Relaxed surfaces of InITePb (C2/m)

Miller indices refer to the conventional cell with roughly a = 12.8 Å, b = 4.6 Å, c = 9.6 Å, beta = 90.3°. A slab's termination, or an adsorbate's site, needn't be the most stable one. Unless it was free, the lattice is the bulk crystal's, which may come from another functional.

A (100) slab (4 I, 4 In, 4 Pb and 4 Te atoms), relaxed in r2SCAN+rVV10:
16
Lattice="4.6036 0 0 0 9.5487 0 0 0 24.7152" pbc="T T F"
In 0 8.045 7.239
Te 2.302 5.713 7.662
I 2.302 1.053 7.821
Pb 0 3.548 7.755
I 0 8.16 10.439
Te 0 3.458 10.745
Pb 2.302 5.637 10.661
In 2.302 1.109 11.093
In 2.302 8.239 13.623
Te 0 5.891 13.97
Pb 2.302 3.711 14.054
I 0 1.188 14.276
I 2.302 8.295 16.894
Pb 0 5.801 16.96
Te 2.302 3.636 17.053
In 0 1.303 17.476

A (201) slab (6 I, 6 In, 6 Pb and 6 Te atoms), relaxed in r2SCAN+rVV10:
24
Lattice="4.6036 0 0 -2.3018 11.5529 0 0 0 32.0494" pbc="T T F"
In 0 0.406 7.454
Te 0 10.259 8.87
I 0 2.352 9.871
Pb 2.302 8.467 10.208
Pb 2.302 0.381 11.394
I 0 6.459 11.559
In 2.302 4.006 12.434
Te 2.302 10.117 12.671
Te 0 2.297 14.159
In 0 8.338 14.302
I 2.302 5.899 15.105
Pb 2.302 0.492 15.351
Pb 0 3.905 16.698
I 2.302 10.051 16.945
In 0 7.612 17.748
Te 2.302 2.1 17.891
Te 2.302 5.833 19.379
In 0 0.391 19.615
I 0 9.491 20.491
Pb 0 4.017 20.655
Pb 2.302 7.483 21.842
I 2.302 2.045 22.179
Te 0 5.691 23.179
In 2.302 3.991 24.596

A (001) slab (4 I, 4 In, 4 Pb and 4 Te atoms), relaxed in r2SCAN+rVV10:
16
Lattice="4.6036 0 0 -2.3018 6.3544 0 0 0 31.0431" pbc="T T F"
I 0 4.674 7.216
In 0 1.506 7.342
Te 2.302 1.793 9.615
Pb 2.302 4.813 9.647
Pb 0 1.784 11.828
Te 0 4.767 11.884
In 2.302 5.187 14.211
I 2.302 1.93 14.299
I 0 4.424 16.744
In 0 1.167 16.832
Te 2.302 1.587 19.159
Pb 2.302 4.57 19.215
Pb 0 1.542 21.396
Te 0 4.561 21.428
In 2.302 4.849 23.701
I 2.302 1.681 23.828

A (20-1) slab (6 I, 6 In, 6 Pb and 6 Te atoms), relaxed in r2SCAN+rVV10:
24
Lattice="4.6036 0 0 2.3018 11.3861 0 0 0 31.1622" pbc="T T F"
I 4.604 3.462 7.187
Pb 2.303 5.507 8.409
Te 4.604 7.442 9.572
In 4.604 1.858 9.868
In 2.302 9.599 10.491
Te 2.302 3.861 10.934
Pb 4.604 5.797 12.047
I 4.603 11.367 12.5
I 2.303 7.934 13.288
Pb 4.604 2.201 13.738
Te 2.302 4.002 14.974
In 4.604 9.661 15.256
In 4.603 6.186 15.906
Te 4.603 0.46 16.189
Pb 2.301 2.261 17.424
I 2.301 7.914 17.874
I 4.604 4.481 18.662
Pb 4.604 10.051 19.115
Te 4.603 0.6 20.228
In 2.302 6.249 20.672
In 2.301 2.604 21.294
Te 4.603 8.405 21.59
Pb 2.301 10.341 22.754
I 2.301 1 23.975

A (101) slab (6 I, 6 In, 6 Pb and 6 Te atoms), relaxed in r2SCAN+rVV10:
24
Lattice="4.6036 0 0 0 16.0162 0 0 0 29.9273" pbc="T T F"
In 0 11.874 7.461
I 0 14.49 9.119
Te 2.302 10.709 9.354
In 2.302 0.874 11.2
Pb 0 9.457 11.199
Pb 2.302 13.115 11.189
I 2.302 3.598 12.899
Te 0 11.828 12.973
I 2.302 8.012 13.16
Te 0 15.822 13.197
In 0 6.028 14.794
Pb 0 2.271 14.918
Pb 2.302 14.455 15.009
In 2.302 10.699 15.133
Te 2.302 0.905 16.73
I 0 8.714 16.767
Te 2.302 4.898 16.954
I 0 13.128 17.028
Pb 0 3.612 18.738
Pb 2.302 7.269 18.728
In 0 15.852 18.727
Te 0 6.018 20.573
I 2.302 2.237 20.808
In 2.302 4.853 22.466

A (10-1) slab (6 I, 6 In, 6 Pb and 6 Te atoms), relaxed in r2SCAN+rVV10:
24
Lattice="4.6036 0 0 0 15.7754 0 0 0 29.3539" pbc="T T F"
I 0 4.443 7.171
Pb 2.302 5.878 9.041
In 0 1.968 9.109
Te 2.302 3.456 10.837
Te 0 7.291 10.807
I 2.302 14.976 11.017
In 2.302 8.969 12.396
Pb 0 4.878 12.549
Pb 0 0.78 12.821
In 2.302 12.611 13.141
I 2.302 6.449 14.466
Te 2.302 2.161 14.646
Te 0 14.215 14.708
I 0 9.927 14.888
In 0 3.765 16.213
Pb 2.302 15.595 16.532
Pb 2.302 11.497 16.804
In 0 7.407 16.958
I 0 1.4 18.336
Te 2.302 9.085 18.547
Te 0 12.919 18.517
In 2.302 14.407 20.245
Pb 0 10.497 20.313
I 2.302 11.932 22.183
